Relaxed structures: Fm-3m LiI(100) on F-43m AlAs(100)

9 cells of LiI(100) on 10 of AlAs(100), with [01-1] along [02-1]; the film is strained by +0.1% and +0.1% in the plane and +0.2% along its normal. The learned potential PET-MAD placed the film on the substrate, for up to three pairs of terminations. DFT then relaxed up to 6 Å on each side of the interface, with the rest of the substrate held and the rest of the film rigid, and the same atoms of each slab alone.

The interface (70 Al, 70 As, 63 I and 63 Li atoms), relaxed in r2SCAN+rVV10:
266
Lattice="-4.0073 12.0219 0 -12.0219 -4.0073 0 0 0 51.84" pbc="T T F"
As -6.01 -0.279 6.586
As -10.018 0.286 6.589
As -2.003 0.286 6.589
As -10.017 3.728 6.586
As -2.002 3.728 6.586
As -14.025 4.293 6.589
As -6.011 4.293 6.589
As -14.024 7.735 6.586
As -6.01 7.735 6.586
As -10.018 8.3 6.589
Al -10.015 -2.001 6.765
Al -14.023 2.007 6.765
Al -6.008 2.007 6.765
Al -10.015 6.014 6.765
Al -6.008 10.021 6.765
Al -12.022 -0.003 8.058
Al -8.013 -0.002 8.058
Al -4.008 -0.003 8.058
Al -12.02 4.005 8.058
Al -8.015 4.005 8.058
Al -4.006 4.005 8.058
Al -12.022 8.012 8.058
Al -8.013 8.013 8.058
Al -4.008 8.012 8.058
Al -4.006 12.02 8.058
As -12.007 -2.007 9.508
As -8.03 -2.006 9.508
As -12.037 2.002 9.508
As -8 2 9.508
As -4.022 2.002 9.508
As -12.007 6.007 9.508
As -8.03 6.009 9.508
As -3.993 6.007 9.508
As -8 10.014 9.508
As -4.022 10.016 9.508
Al -10.018 -2.004 10.921
Al -6.011 -2.004 10.921
Al -10.018 2.004 10.921
Al -6.011 2.004 10.921
Al -2.004 2.004 10.921
Al -14.026 6.011 10.921
Al -10.018 6.011 10.921
Al -6.011 6.011 10.921
Al -2.004 6.011 10.921
Al -6.011 10.018 10.921
As -10.018 0 12.338
As -6.011 0 12.338
As -2.004 0 12.338
As -14.026 4.007 12.338
As -10.018 4.007 12.338
As -6.011 4.007 12.338
As -2.004 4.007 12.338
As -14.026 8.015 12.338
As -10.018 8.015 12.338
As -6.011 8.015 12.338
Al -12.022 0 13.754
Al -8.015 0 13.754
Al -4.007 0 13.754
Al 0 0 13.754
Al -12.022 4.007 13.754
Al -8.015 4.007 13.754
Al -4.007 4.007 13.754
Al -12.022 8.015 13.754
Al -8.015 8.015 13.754
Al -4.007 8.015 13.754
As -12.022 -2.004 15.171
As -8.015 -2.004 15.171
As -12.022 2.004 15.171
As -8.015 2.004 15.171
As -4.007 2.004 15.171
As -12.022 6.011 15.171
As -8.015 6.011 15.171
As -4.007 6.011 15.171
As -8.015 10.018 15.171
As -4.007 10.018 15.171
Al -10.018 -2.004 16.588
Al -6.011 -2.004 16.588
Al -10.018 2.004 16.588
Al -6.011 2.004 16.588
Al -2.004 2.004 16.588
Al -14.026 6.011 16.588
Al -10.018 6.011 16.588
Al -6.011 6.011 16.588
Al -2.004 6.011 16.588
Al -6.011 10.018 16.588
As -10.018 0 18.005
As -6.011 0 18.005
As -2.004 0 18.005
As -14.026 4.007 18.005
As -10.018 4.007 18.005
As -6.011 4.007 18.005
As -2.004 4.007 18.005
As -14.026 8.015 18.005
As -10.018 8.015 18.005
As -6.011 8.015 18.005
Al -12.025 -3.994 19.432
Al -12.022 -0.001 19.405
Al -8.02 0.021 19.442
Al -4.004 0.053 19.404
Al -8.017 3.943 19.41
Al -12.016 4.005 19.426
Al -4.006 3.983 19.44
Al -8.016 8.017 19.404
Al -4.01 7.985 19.404
Al -12.022 8.061 19.407
As -8.02 5.974 20.729
As -8.014 10.055 20.738
As -12.03 -1.985 20.823
As -11.996 1.994 20.803
As -11.983 6.074 20.829
As -4.054 9.965 20.842
As -8.025 -2.005 20.937
As -8.047 1.985 20.883
As -3.997 2.01 20.869
As -4.006 6.024 20.918
Al -14.024 6.02 22.218
Al -5.867 -1.939 22.296
Al -13.911 1.943 22.301
Al -6.02 1.95 22.282
Al -10.072 2.022 22.332
Al -1.97 1.974 22.298
Al -6.155 5.989 22.273
Al -9.906 6.073 22.254
Al -6.135 9.971 22.275
Al -10.129 -1.91 22.358
Al -4.085 7.934 22.944
Al -11.94 8.122 22.948
As -1.753 -0.083 23.701
As -13.896 4.016 23.655
As -5.926 3.983 23.685
As -2.148 3.959 23.725
As -10.316 4.112 23.684
As -14.148 8.014 23.674
As -6.261 7.971 23.744
As -9.757 8.061 23.72
As -6.205 -0.004 23.784
As -9.895 0.076 23.824
Al -3.964 0.218 24.433
Al -8.129 3.854 24.467
Al -12.075 -0.007 24.85
Li -4.039 3.9 25.369
Li -12.204 4.441 25.562
Li -15.897 7.652 25.566
Li -9.559 0.568 26.397
I -11.665 -1.887 26.818
I -3.737 1.417 26.815
I -12.246 1.923 26.76
I -8.331 3.198 27.031
I -14.077 6.064 27.218
I -7.433 -0.909 27.395
I -4.812 5.465 27.364
I -10.038 7.145 27.443
I -6.316 9.398 27.379
Li -12.554 8.446 27.491
Li -7.24 6.788 27.61
Li -3.893 8.021 27.558
Li -6.273 1.549 27.68
Li -9.047 9.67 27.689
Li -4.717 4.93 30.214
I -10.092 0.811 30.293
I -6.096 2.2 30.339
I -2.126 3.58 30.291
Li -14.137 6.174 30.304
Li -10.181 7.28 30.31
I -12.842 8.775 30.339
Li -6.104 9.117 30.318
Li -11.568 -1.739 30.423
Li -7.544 -0.588 30.358
I -11.483 4.713 30.366
I -7.449 6.176 30.402
I -3.45 7.629 30.384
I -8.82 10.267 30.426
I -4.772 11.666 30.37
Li -3.329 0.915 30.52
Li -12.732 2.103 30.458
Li -8.877 3.524 30.516
I -11.469 -1.816 33.347
I -7.462 -0.481 33.347
Li -10.133 0.855 33.347
I -3.454 0.855 33.347
I -12.805 2.191 33.347
Li -6.126 2.191 33.347
I -8.797 3.527 33.347
Li -2.119 3.527 33.347
Li -11.469 4.862 33.347
I -4.79 4.862 33.347
I -14.141 6.198 33.347
Li -7.462 6.198 33.347
I -10.133 7.534 33.347
Li -3.454 7.534 33.347
Li -12.805 8.87 33.347
I -6.126 8.87 33.347
Li -8.797 10.206 33.347
Li -4.79 11.541 33.347
Li -11.469 -1.816 36.338
Li -7.462 -0.481 36.338
I -10.133 0.855 36.338
Li -3.454 0.855 36.338
Li -12.805 2.191 36.338
I -6.126 2.191 36.338
Li -8.797 3.527 36.338
I -2.119 3.527 36.338
I -11.469 4.862 36.338
Li -4.79 4.862 36.338
Li -14.141 6.198 36.338
I -7.462 6.198 36.338
Li -10.133 7.534 36.338
I -3.454 7.534 36.338
I -12.805 8.87 36.338
Li -6.126 8.87 36.338
I -8.797 10.206 36.338
I -4.79 11.541 36.338
I -11.469 -1.816 39.329
I -7.462 -0.481 39.329
Li -10.133 0.855 39.329
I -3.454 0.855 39.329
I -12.805 2.191 39.329
Li -6.126 2.191 39.329
I -8.797 3.527 39.329
Li -2.119 3.527 39.329
Li -11.469 4.862 39.329
I -4.79 4.862 39.329
I -14.141 6.198 39.329
Li -7.462 6.198 39.329
I -10.133 7.534 39.329
Li -3.454 7.534 39.329
Li -12.805 8.87 39.329
I -6.126 8.87 39.329
Li -8.797 10.206 39.329
Li -4.79 11.541 39.329
I -10.129 0.853 42.247
I -6.122 2.189 42.247
I -2.114 3.525 42.247
I -11.465 4.861 42.247
I -7.457 6.196 42.247
I -3.45 7.532 42.247
I -12.8 8.868 42.247
I -8.793 10.204 42.247
I -4.786 11.539 42.247
Li -11.452 -1.81 42.376
Li -7.445 -0.474 42.376
Li -3.438 0.862 42.376
Li -12.788 2.198 42.376
Li -8.781 3.534 42.376
Li -4.774 4.869 42.376
Li -14.124 6.205 42.376
Li -10.117 7.541 42.376
Li -6.109 8.877 42.376
Li -10.127 0.856 45.041
Li -6.119 2.192 45.041
Li -2.112 3.528 45.041
Li -11.463 4.864 45.041
Li -7.455 6.199 45.041
Li -3.448 7.535 45.041
Li -12.798 8.871 45.041
Li -8.791 10.207 45.041
Li -4.784 11.543 45.041
I -11.464 -1.819 45.306
I -7.457 -0.483 45.306
I -3.449 0.853 45.306
I -12.8 2.188 45.306
I -8.792 3.524 45.306
I -4.785 4.86 45.306
I -14.135 6.196 45.306
I -10.128 7.532 45.306
I -6.121 8.867 45.306

The strained slab of Fm-3m LiI(100) alone (63 I and 63 Li atoms), relaxed in r2SCAN+rVV10:
126
Lattice="-4.0073 12.0219 0 -12.0219 -4.0073 0 0 0 32" pbc="T T F"
I -11.469 -1.813 7.028
I -7.464 -0.477 7.028
I -3.457 0.86 7.022
I -12.811 2.197 7.029
I -8.797 3.531 7.03
I -4.793 4.871 7.029
I -14.143 6.201 7.03
I -10.136 7.542 7.024
I -6.126 8.875 7.025
Li -10.137 0.868 7.308
Li -6.127 2.196 7.307
Li -2.109 3.521 7.304
Li -11.473 4.868 7.307
Li -7.455 6.205 7.306
Li -3.459 7.516 7.307
Li -12.798 8.868 7.305
Li -8.803 10.202 7.303
Li -4.79 11.544 7.303
Li -7.467 -0.467 9.944
Li -3.455 0.861 9.939
Li -12.81 2.201 9.949
Li -8.803 3.542 9.949
Li -14.149 6.207 9.949
Li -10.143 7.55 9.95
Li -6.132 8.883 9.946
Li -11.471 -1.807 9.951
Li -4.793 4.87 9.951
I -10.14 0.861 10.093
I -6.133 2.199 10.095
I -2.124 3.536 10.094
I -11.475 4.87 10.096
I -7.468 6.205 10.095
I -3.461 7.54 10.096
I -12.81 8.875 10.097
I -8.803 10.216 10.095
I -4.797 11.548 10.096
I -11.478 -1.807 13.019
I -7.471 -0.472 13.019
Li -10.142 0.864 13.019
I -3.464 0.864 13.019
I -12.814 2.2 13.019
Li -6.135 2.2 13.019
I -8.807 3.536 13.019
Li -2.128 3.536 13.019
Li -11.478 4.871 13.019
I -4.799 4.871 13.019
I -14.15 6.207 13.019
Li -7.471 6.207 13.019
I -10.142 7.543 13.019
Li -3.463 7.543 13.019
Li -12.814 8.879 13.019
I -6.135 8.879 13.019
Li -8.807 10.214 13.019
Li -4.799 11.55 13.019
Li -11.478 -1.807 16.01
Li -7.471 -0.472 16.01
I -10.142 0.864 16.01
Li -3.464 0.864 16.01
Li -12.814 2.2 16.01
I -6.135 2.2 16.01
Li -8.807 3.536 16.01
I -2.128 3.536 16.01
I -11.478 4.871 16.01
Li -4.799 4.871 16.01
Li -14.15 6.207 16.01
I -7.471 6.207 16.01
Li -10.142 7.543 16.01
I -3.463 7.543 16.01
I -12.814 8.879 16.01
Li -6.135 8.879 16.01
I -8.807 10.214 16.01
I -4.799 11.55 16.01
I -11.478 -1.807 19.001
I -7.471 -0.472 19.001
Li -10.142 0.864 19.001
I -3.464 0.864 19.001
I -12.814 2.2 19.001
Li -6.135 2.2 19.001
I -8.807 3.536 19.001
Li -2.128 3.536 19.001
Li -11.478 4.871 19.001
I -4.799 4.871 19.001
I -14.15 6.207 19.001
Li -7.471 6.207 19.001
I -10.142 7.543 19.001
Li -3.463 7.543 19.001
Li -12.814 8.879 19.001
I -6.135 8.879 19.001
Li -8.807 10.214 19.001
Li -4.799 11.55 19.001
I -10.138 0.862 21.919
I -6.131 2.198 21.919
I -2.123 3.534 21.919
I -11.474 4.869 21.919
I -7.467 6.205 21.919
I -3.459 7.541 21.919
I -12.81 8.877 21.919
I -8.802 10.212 21.919
I -4.795 11.548 21.919
Li -11.461 -1.801 22.048
Li -7.454 -0.465 22.048
Li -3.447 0.871 22.048
Li -12.797 2.207 22.048
Li -8.79 3.542 22.048
Li -4.783 4.878 22.048
Li -14.133 6.214 22.048
Li -10.126 7.55 22.048
Li -6.119 8.886 22.048
Li -10.136 0.865 24.713
Li -6.128 2.201 24.713
Li -2.121 3.537 24.713
Li -11.472 4.872 24.713
Li -7.464 6.208 24.713
Li -3.457 7.544 24.713
Li -12.807 8.88 24.713
Li -8.8 10.215 24.713
Li -4.793 11.551 24.713
I -11.473 -1.81 24.978
I -7.466 -0.474 24.978
I -3.458 0.861 24.978
I -12.809 2.197 24.978
I -8.801 3.533 24.978
I -4.794 4.869 24.978
I -14.144 6.205 24.978
I -10.137 7.54 24.978
I -6.13 8.876 24.978

The interface (70 Al, 70 As, 63 I and 63 Li atoms), relaxed in r2SCAN+rVV10:
266
Lattice="-4.0073 12.0219 0 -12.0219 -4.0073 0 0 0 56" pbc="T T F"
As -6.008 -0.023 7.548
As -10.015 3.984 7.548
As -2.001 3.984 7.548
As -14.023 7.992 7.548
As -6.008 7.992 7.548
Al -12.547 0.002 9.345
Al -7.49 -0.001 9.34
Al -4.533 0.002 9.345
Al -11.498 4.006 9.34
Al -8.54 4.009 9.345
Al -3.483 4.006 9.34
Al -15.505 8.014 9.34
Al -12.547 8.017 9.345
Al -7.49 8.014 9.34
Al -4.533 8.017 9.345
As -12.018 -2.002 10.656
As -8.015 -2.003 10.659
As -12.022 2.004 10.659
As -8.011 2.005 10.656
As -4.007 2.004 10.659
As -12.018 6.012 10.656
As -8.015 6.012 10.659
As -4.003 6.012 10.656
As -8.011 10.02 10.656
As -4.007 10.019 10.659
Al -10.018 -1.98 12.088
Al -14.026 2.028 12.088
Al -10.017 1.98 12.085
Al -6.011 2.027 12.088
Al -2.003 1.98 12.085
Al -14.024 5.987 12.085
Al -10.018 6.035 12.088
Al -6.01 5.987 12.085
Al -10.017 9.994 12.085
Al -6.011 10.042 12.088
As -10.018 0 13.497
As -6.011 0 13.497
As -2.004 0 13.497
As -14.026 4.007 13.497
As -10.018 4.007 13.497
As -6.011 4.007 13.497
As -2.004 4.007 13.497
As -14.026 8.015 13.497
As -10.018 8.015 13.497
As -6.011 8.015 13.497
Al -12.022 0 14.914
Al -8.015 0 14.914
Al -4.007 0 14.914
Al 0 0 14.914
Al -12.022 4.007 14.914
Al -8.015 4.007 14.914
Al -4.007 4.007 14.914
Al -12.022 8.015 14.914
Al -8.015 8.015 14.914
Al -4.007 8.015 14.914
As -12.022 -2.004 16.331
As -8.015 -2.004 16.331
As -12.022 2.004 16.331
As -8.015 2.004 16.331
As -4.007 2.004 16.331
As -12.022 6.011 16.331
As -8.015 6.011 16.331
As -4.007 6.011 16.331
As -8.015 10.018 16.331
As -4.007 10.018 16.331
Al -10.018 -2.004 17.747
Al -6.011 -2.004 17.747
Al -10.018 2.004 17.747
Al -6.011 2.004 17.747
Al -2.004 2.004 17.747
Al -14.026 6.011 17.747
Al -10.018 6.011 17.747
Al -6.011 6.011 17.747
Al -2.004 6.011 17.747
Al -6.011 10.018 17.747
As -10.018 0 19.164
As -6.011 0 19.164
As -2.004 0 19.164
As -14.026 4.007 19.164
As -10.018 4.007 19.164
As -6.011 4.007 19.164
As -2.004 4.007 19.164
As -14.026 8.015 19.164
As -10.018 8.015 19.164
As -6.011 8.015 19.164
Al -12.022 0 20.581
Al -8.015 0 20.581
Al -4.007 0 20.581
Al 0 0 20.581
Al -12.022 4.007 20.581
Al -8.015 4.007 20.581
Al -4.007 4.007 20.581
Al -12.022 8.015 20.581
Al -8.015 8.015 20.581
Al -4.007 8.015 20.581
As -12.08 -1.997 22.038
As -8.029 -1.998 21.977
As -12.013 2.006 21.978
As -7.985 1.996 22.02
As -3.953 1.993 22.009
As -11.972 6.036 22.023
As -7.996 6.001 21.992
As -3.966 5.992 21.957
As -8.044 10.026 21.994
As -4.023 10.015 21.99
Al -6.054 -1.979 23.402
Al -10.029 -1.944 23.384
Al -5.937 1.926 23.409
Al -14.009 1.979 23.398
Al -10.026 2.082 23.389
Al -5.952 5.928 23.361
Al -14.024 6.038 23.373
Al -6.035 10.013 23.395
Al -9.946 6.043 23.478
Al -2.028 1.943 23.573
As -6.037 7.949 24.674
As -10.047 0.088 24.818
As -6.097 3.891 24.832
As -13.934 4.01 24.776
As -14.077 8.063 24.753
As -5.955 -0.054 24.909
As -10.027 4.039 24.88
As -2.086 4.044 24.893
As -10.022 8.117 24.918
As -2.109 -0.136 24.986
Al -4.002 7.548 25.841
Al -8.004 0.728 25.923
Al -12.049 -3.405 26.042
Al -12.061 -0.58 26.022
Al -4.17 4.756 25.954
Al -12.027 4.665 26.104
Al -12.107 7.576 26.061
Al -4.086 -0.956 26.299
Al -8.069 4.515 26.308
Al -7.087 6.924 26.721
As -8.82 8.775 26.998
As -7.352 2.434 27.496
As -4.72 6.301 27.75
As -11.834 -1.964 27.883
As -12.063 6.14 27.88
I -3.901 -0.007 28.785
Li -1.746 1.849 29.524
I -9.047 1.606 29.579
Li -10.415 -1.446 30.032
Li -3.508 5.697 30.155
Li -13.14 6.95 30.232
I -7.72 -2.406 30.317
Li -6.375 0.832 30.386
I -6.673 7.614 30.532
I -12.969 0.425 30.576
I -5.141 3.391 30.591
I -14.316 4.263 30.624
Li -9.424 8.1 30.665
I -11.808 -3.926 30.807
Li -11.767 3.054 30.831
I -10.16 5.442 30.801
Li -7.431 4.896 30.938
Li -4.704 9.511 30.986
Li -7.765 -2.348 33.304
I -6.352 0.384 33.282
I -10.309 -0.963 33.494
Li -13.087 0.295 33.487
Li -4.906 3.119 33.475
Li -11.673 -3.607 33.632
I -2.388 1.67 33.586
I -11.611 2.94 33.639
Li -14.302 4.33 33.578
Li -10.361 5.697 33.631
I -3.686 5.768 33.628
I -13.005 6.993 33.591
Li -6.356 7.096 33.635
I -9.082 8.479 33.6
I -7.642 4.364 33.695
I -5.082 9.705 33.72
Li -3.687 -0.906 33.82
Li -8.987 1.617 33.795
I -11.69 -3.643 36.597
I -7.683 -2.308 36.597
Li -10.354 -0.972 36.597
I -3.675 -0.972 36.597
I -13.026 0.364 36.597
Li -6.347 0.364 36.597
I -9.018 1.7 36.597
Li -2.34 1.7 36.597
Li -11.69 3.035 36.597
I -5.011 3.035 36.597
I -14.361 4.371 36.597
Li -7.683 4.371 36.597
I -10.354 5.707 36.597
Li -3.675 5.707 36.597
Li -13.026 7.043 36.597
I -6.347 7.043 36.597
Li -9.018 8.378 36.597
Li -5.011 9.714 36.597
Li -11.69 -3.643 39.588
Li -7.683 -2.308 39.588
I -10.354 -0.972 39.588
Li -3.675 -0.972 39.588
Li -13.026 0.364 39.588
I -6.347 0.364 39.588
Li -9.018 1.7 39.588
I -2.34 1.7 39.588
I -11.69 3.035 39.588
Li -5.011 3.035 39.588
Li -14.361 4.371 39.588
I -7.683 4.371 39.588
Li -10.354 5.707 39.588
I -3.675 5.707 39.588
I -13.026 7.043 39.588
Li -6.347 7.043 39.588
I -9.018 8.378 39.588
I -5.011 9.714 39.588
I -11.69 -3.643 42.579
I -7.683 -2.308 42.579
Li -10.354 -0.972 42.579
I -3.675 -0.972 42.579
I -13.026 0.364 42.579
Li -6.347 0.364 42.579
I -9.018 1.7 42.579
Li -2.34 1.7 42.579
Li -11.69 3.035 42.579
I -5.011 3.035 42.579
I -14.361 4.371 42.579
Li -7.683 4.371 42.579
I -10.354 5.707 42.579
Li -3.675 5.707 42.579
Li -13.026 7.043 42.579
I -6.347 7.043 42.579
Li -9.018 8.378 42.579
Li -5.011 9.714 42.579
I -10.35 -0.974 45.497
I -6.343 0.362 45.497
I -2.335 1.698 45.497
I -11.686 3.033 45.497
I -7.678 4.369 45.497
I -3.671 5.705 45.497
I -13.021 7.041 45.497
I -9.014 8.376 45.497
I -5.007 9.712 45.497
Li -11.673 -3.637 45.626
Li -7.666 -2.301 45.626
Li -3.659 -0.965 45.626
Li -13.009 0.371 45.626
Li -9.002 1.706 45.626
Li -4.995 3.042 45.626
Li -14.345 4.378 45.626
Li -10.338 5.714 45.626
Li -6.33 7.05 45.626
Li -10.348 -0.971 48.291
Li -6.34 0.365 48.291
Li -2.333 1.701 48.291
Li -11.683 3.036 48.291
Li -7.676 4.372 48.291
Li -3.669 5.708 48.291
Li -13.019 7.044 48.291
Li -9.012 8.38 48.291
Li -5.005 9.715 48.291
I -11.685 -3.646 48.556
I -7.677 -2.31 48.556
I -3.67 -0.975 48.556
I -13.02 0.361 48.556
I -9.013 1.697 48.556
I -5.006 3.033 48.556
I -14.356 4.369 48.556
I -10.349 5.704 48.556
I -6.342 7.04 48.556
